Relaxed structures: In0.125Al0.75Ga0.125As/GaAs0.8125P0.1875 on GaAs(001)

Each layer is strained to the substrate's lattice, and an alloy is one quasirandom cell.

A superlattice of the two layers (Al17As44Ga27In4P4), relaxed in r2SCAN:
96
Lattice="7.9917 0 0 0 7.9917 0 0 0 34.0489" pbc="T T T"
In 0.029 0.016 0.734
Al 0.023 3.979 0.733
Al 3.973 4.023 0.717
Al 3.971 7.962 0.713
As 5.991 3.905 2.09
As 5.893 0.086 2.176
As 2.001 4.004 2.191
As 2.106 7.981 2.278
Al 2.019 2.012 3.638
Ga 5.971 2.014 3.637
Al 2.01 5.977 3.659
In 5.984 5.971 3.65
As 0.001 2.002 5.049
As 3.993 2.012 5.086
As 0.093 5.988 5.152
As 3.901 5.986 5.174
Ga 0.012 0.02 6.518
Al 3.987 0.019 6.521
Al 0.011 3.975 6.522
Al 3.987 3.981 6.523
As 5.992 0.001 7.937
As 2.01 3.981 7.934
As 5.985 3.994 7.917
As 2.003 0.011 7.955
Al 2.012 2.009 9.348
Al 5.978 2.01 9.348
Al 2.014 5.979 9.349
Al 5.98 5.981 9.349
As 0.009 2.092 10.702
As 0.002 5.898 10.724
As 3.983 1.995 10.785
As 3.997 5.997 10.809
In 0.024 0.012 12.231
Al 3.977 0.017 12.227
Al 0.019 3.979 12.22
Al 3.98 3.979 12.22
As 5.996 3.899 13.592
As 5.897 0.095 13.692
As 1.999 3.995 13.68
As 2.102 7.99 13.781
Al 2.009 2.02 15.144
Al 2.018 5.97 15.147
In 5.977 5.966 15.147
Ga 5.981 2.023 15.154
As 0.003 2.004 16.565
As 3.99 2.024 16.582
As 0.097 5.991 16.63
As 3.899 5.974 16.672
Ga 0.013 0.008 18.009
Ga 3.981 0.023 18.005
Ga 0.014 3.99 18.018
Ga 3.98 3.977 18.048
As 2.001 0.014 19.437
As 5.997 4.004 19.42
As 5.989 7.986 19.403
As 1.993 3.983 19.455
Ga 5.999 1.996 20.808
Ga 2.037 5.998 20.848
Ga 5.954 5.998 20.842
Ga 1.992 1.995 20.851
As 4.006 1.998 22.216
As 7.981 1.996 22.241
P 3.998 5.996 22.202
As 7.99 5.997 22.224
Ga 3.999 4.045 23.569
Ga 7.989 4.002 23.639
Ga 3.999 7.944 23.569
Ga 7.989 7.987 23.639
As 2.022 4.004 25.011
As 5.97 4.005 25.015
As 2.021 7.985 25.007
As 5.971 7.983 25.011
Ga 2.052 1.995 26.415
Ga 5.94 1.995 26.415
Ga 2.045 5.997 26.423
Ga 5.947 5.997 26.423
P 3.997 1.99 27.773
As 7.99 1.996 27.787
P 3.998 6.002 27.768
As 7.989 5.996 27.781
Ga 3.998 4 29.064
Ga 3.998 7.988 29.101
Ga 7.987 4.007 29.188
Ga 7.988 7.982 29.196
As 2.045 4.014 30.516
As 5.944 4.006 30.534
As 2.027 7.974 30.553
As 5.962 7.982 30.569
Ga 2.033 2.014 31.899
Ga 5.953 2.013 31.942
Ga 2.071 5.978 31.977
Ga 5.917 5.978 31.986
As 0.02 2.094 33.255
As 0.001 5.898 33.295
As 3.968 1.999 33.38
P 3.991 5.99 33.407
